Relaxed surfaces of CaPoO3 (R3c)

Miller indices refer to the conventional cell with roughly a = 6.0 Å, c = 15.0 Å. A slab's termination, or an adsorbate's site, needn't be the most stable one. Unless it was free, the lattice is the bulk crystal's, which may come from another functional.

A (01-12) slab (6 Ca, 18 O and 6 Po atoms), relaxed in r2SCAN with the first 10 atoms held:
30
Lattice="6.0197 0 0 0 6.0343 0 0 0 25.8594" pbc="T T F"
O 0.81 2.345 11.772
O 2.2 5.362 11.772
Ca 0 0.024 11.875
Ca 3.01 3.042 11.875
O 4.384 1.521 12.941
O 4.645 4.538 12.941
Po 0 2.594 13.686
Po 3.01 5.611 13.686
O 0.826 0.714 14.088
O 2.184 3.731 14.088
O 5.229 2.297 7.51
O 3.8 5.315 7.51
Ca 5.905 0.027 7.672
Ca 3.124 3.044 7.672
O 1.653 1.5 8.553
O 1.357 4.517 8.553
Po 0.025 2.579 9.367
Po 2.985 5.596 9.367
O 5.226 0.67 9.795
O 3.803 3.688 9.795
O 5.293 2.364 16.055
O 3.737 5.381 16.055
Ca 0.044 0.045 16.192
Ca 2.966 3.062 16.192
O 1.866 1.283 17.153
O 1.143 4.3 17.153
Po 5.902 2.807 17.945
Po 3.128 5.824 17.945
O 4.901 0.746 18.216
O 4.129 3.763 18.216

A (11-20) slab (8 Ca, 24 O and 8 Po atoms), relaxed in r2SCAN:
40
Lattice="6.0343 0 0 0.0292 8.5235 0 0 0 27.3208" pbc="T T F"
O 0.74 2.067 8.354
O 0.575 6.121 8.411
O 2.526 8.444 8.536
Po 2.609 1.862 9.113
Ca 0.117 8.404 9.068
Ca 0.038 4.03 9.181
Po 2.421 6.269 9.306
O 2.184 4.246 9.886
O 4.644 0.928 10.477
O 1.333 7.16 10.751
O 1.819 1.58 10.912
O 5.362 3.996 11.314
O 3.827 6.316 11.259
Ca 2.993 4.031 12.061
Ca 2.986 8.365 12.05
Po 5.595 1.627 12.19
Po 5.609 5.921 12.239
O 3.786 2.081 13.01
O 5.303 8.228 13.025
O 1.508 5.111 13.527
O 4.525 5.111 13.794
O 0.769 2.081 14.311
O 2.286 8.228 14.296
Po 2.578 1.627 15.131
Po 2.591 5.921 15.082
Ca 6.01 4.031 15.26
Ca 6.004 8.365 15.271
O 2.345 3.996 16.006
O 0.809 6.316 16.062
O 4.837 1.58 16.409
O 4.35 7.16 16.57
O 1.627 0.928 16.844
O 5.201 4.246 17.435
Po 5.438 6.269 18.014
Ca 3.056 4.03 18.139
Po 5.626 1.862 18.208
Ca 3.134 8.404 18.253
O 5.544 8.444 18.784
O 3.592 6.121 18.909
O 3.757 2.067 18.967

A (10-14) slab (8 Ca, 24 O and 8 Po atoms), relaxed in r2SCAN with the first 16 atoms held:
40
Lattice="6.0197 0 0 0 8.5235 0 0 0 26.2771" pbc="T T F"
Ca 0 0.028 11.209
Ca 0 4.289 11.209
Po 3.01 1.837 11.662
Po 3.01 6.098 11.662
O 2.2 4.184 11.905
O 3.819 8.445 11.905
O 1.374 1.089 12.733
O 4.645 5.35 12.733
O 3.836 2.232 13.544
O 2.184 6.494 13.544
Ca 3.01 0.017 14.226
Ca 3.01 4.279 14.226
Po 0 1.826 14.679
Po 0 6.088 14.679
O 0.81 4.173 14.922
O 5.21 8.435 14.922
O 3.947 2.277 7.957
O 2.073 6.538 7.957
Ca 3.063 0.044 8.453
Ca 2.957 4.306 8.453
Po 5.893 1.927 8.627
Po 0.126 6.189 8.627
O 0.73 4.102 8.84
O 5.289 8.364 8.84
O 1.678 1.065 9.82
O 4.342 5.327 9.82
O 5.267 2.202 10.519
O 0.753 6.464 10.519
O 1.772 1.151 15.816
O 4.248 5.413 15.816
O 5.163 2.212 16.467
O 0.857 6.473 16.467
Ca 0.124 4.149 17.283
Ca 5.896 8.411 17.283
O 2.322 3.676 17.484
O 3.698 7.938 17.484
Po 2.728 1.688 17.646
Po 3.292 5.95 17.646
O 1.12 1.183 18.624
O 4.899 5.445 18.624

A (01-15) slab (8 Ca, 24 O and 8 Po atoms), relaxed in r2SCAN with the first 16 atoms held:
40
Lattice="6.0197 0 0 3.0099 9.9914 0 0 0 24.7351" pbc="T T F"
Ca 3.01 4.584 10.474
Po 3.01 0.678 10.634
O 1.636 2.754 10.79
O 3.819 6.727 11.371
O 5.194 1.534 11.483
Ca 6.02 7.312 11.761
Po 6.02 3.407 11.921
O 7.394 5.483 12.077
O 5.21 9.456 12.658
O 3.836 4.263 12.77
Ca 6.02 0.05 13.048
Po 3.01 6.136 13.208
O 7.655 8.211 13.364
O 0.81 2.193 13.945
O 5.194 6.992 14.056
Ca 3.01 2.779 14.335
O 6.691 3.25 7.633
O 8.407 8.89 7.556
Ca 6.245 9.176 7.947
Po 6.13 5.021 8.216
O 4.881 7.328 8.246
O 3.709 1.28 8.826
O 1.825 5.744 8.911
Ca 5.934 1.69 9.036
Po 3.216 8.05 9.136
O 4.311 9.888 9.476
O 5.266 4.184 9.986
O 6.897 8.853 10.215
O 4.424 0.99 14.574
Po 6.114 8.934 14.569
O 3.777 9.708 15.466
O 2.178 5.167 15.578
Po 6.122 1.627 15.797
Ca 5.968 5.809 15.837
O 4.662 3.709 15.909
Ca 3.028 7.704 16.218
O 6.907 7.81 16.238
O 2.007 2.508 16.43
Po 3.167 4.314 17.115
O 4.178 6.101 17.275
